Relaxed structures: Ba3Al on amorphous SiO2

The learned potential PET-MAD made the oxide and the electrode by melting and quenching. DFT then relaxed the atoms toward forces of 0.1 eV/Å.

A periodic stack of oxide and electrode (Al6Ba18O68Si34), relaxed in r2SCAN:
126
Lattice="10.5 0 0 0 10.5 0 0 0 27.1426" pbc="T T T"
Si 9.425 7.576 0.944
O 8.004 8.362 0.968
Si 6.506 8.935 1.052
O 3.053 0.234 1.156
Si 5.549 1.407 1.425
O 6.369 0.011 1.544
O 10.461 8.678 1.491
O 6.21 2.846 1.901
O 9.663 6.268 1.91
O 5.817 7.941 2.098
O 0.924 0.406 2.312
Si 2.501 0.801 2.622
O 4.331 1.706 2.609
O 1.729 5.957 2.649
O 4.024 4.481 2.693
Si 10.486 9.703 2.716
Si 5.001 3.231 2.983
Si 0.177 5.67 3.064
O 0.093 4.056 3.236
O 9.024 10.309 3.167
O 2.031 2.228 3.354
Si 3.099 5.632 3.462
O 3.928 7.018 3.511
Si 5.45 7.494 3.566
O 3.03 10.217 3.75
Si 0.74 2.863 4.134
O 0.535 8.973 4.066
O 6.358 6.318 4.254
Si 8.889 0.672 4.536
O 9.882 1.964 4.475
O 5.598 3.336 4.463
O 10.308 6.287 4.511
O 5.706 8.769 4.55
O 7.312 0.939 4.835
O 2.788 5.223 4.966
Si 3.236 10.274 5.34
O 4.483 0.853 5.521
O 1.33 3.257 5.606
Si 0.399 9.402 5.617
Si 6.816 6.289 5.819
O 9.532 10.309 5.798
Si 6.088 0.896 5.93
O 8.28 6.902 5.989
O 1.716 10.328 6.016
Si 5.508 3.574 6.075
Si 9.905 6.611 6.052
Si 5.414 8.741 6.148
O 3.815 9.011 6.245
Si 2.46 4.399 6.407
O 6.509 4.824 6.437
O 0.144 8.052 6.477
O 4.005 3.674 6.57
O 5.849 7.298 6.728
O 6.241 2.273 6.767
O 6.273 9.989 6.777
O 10.172 5.532 7.159
Ba 9.976 3.034 7.552
Ba 8.552 9.548 8.816
Ba 3.159 10.25 9.237
Ba 1.045 5.938 9.467
Ba 5.645 6.262 9.573
Al 0.141 1.392 10.695
Ba 7.231 2.66 11.149
Al 0.515 9.258 11.118
Al 6.202 9.76 11.302
Ba 3.178 2.512 12.178
Al 8.87 0.059 12.252
Ba 3.414 7.981 12.512
Ba 8.622 7.353 12.776
Al 0.942 0.077 13.358
Ba 9.952 3.245 14.081
Ba 5.904 0.099 14.637
Al 9.353 10.449 15.083
Ba 5.344 4.925 15.258
Ba 1.534 8.016 16.106
Ba 1.899 1.259 16.528
Ba 8.465 7.97 17.447
Ba 8.728 1.226 18.317
Si 1.071 9.256 18.986
Ba 4.779 9.675 19.058
O 7.418 9.863 19.567
Ba 0.055 5.969 19.947
O 0.186 10.432 20.088
O 6.4 7.614 20.198
O 8.965 7.752 20.291
O 1.505 8.288 20.593
Si 7.706 8.654 20.583
O 5 5.398 21.007
O 2.472 5.968 21.154
Si 5.459 6.934 21.3
O 4.137 7.938 21.255
O 0.893 2.036 21.472
Si 2.55 7.591 21.535
Si 0.427 0.456 21.572
O 3.116 3.484 21.641
Si 3.633 4.999 21.788
O 7.462 9.064 22.171
Si 1.773 2.99 22.421
O 9.665 0.288 22.657
O 1.431 10.186 22.673
O 6.14 6.953 22.768
O 0.923 4.326 22.89
O 2.354 7.601 23.159
O 3.834 5.449 23.345
Si 6.878 8.243 23.432
O 2.217 2.25 23.782
Si 0.198 10.149 23.787
Si 3.049 6.582 24.227
O 5.757 9.109 24.239
O 9.95 5.945 24.335
Si 0.669 4.872 24.428
O 10.374 8.695 24.419
O 7.988 7.711 24.486
Si 9.511 7.407 24.936
O 0.406 0.743 24.986
O 1.918 5.733 25.025
Si 1.331 2.076 25.132
O 3.974 7.434 25.246
O 0.505 3.491 25.312
Si 4.778 8.832 25.504
O 3.71 10.039 25.767
O 2.375 1.818 26.33
O 9.686 7.227 26.536
Si 3.473 0.748 26.828
O 5.73 8.741 26.803
O 4.904 1.507 27.09
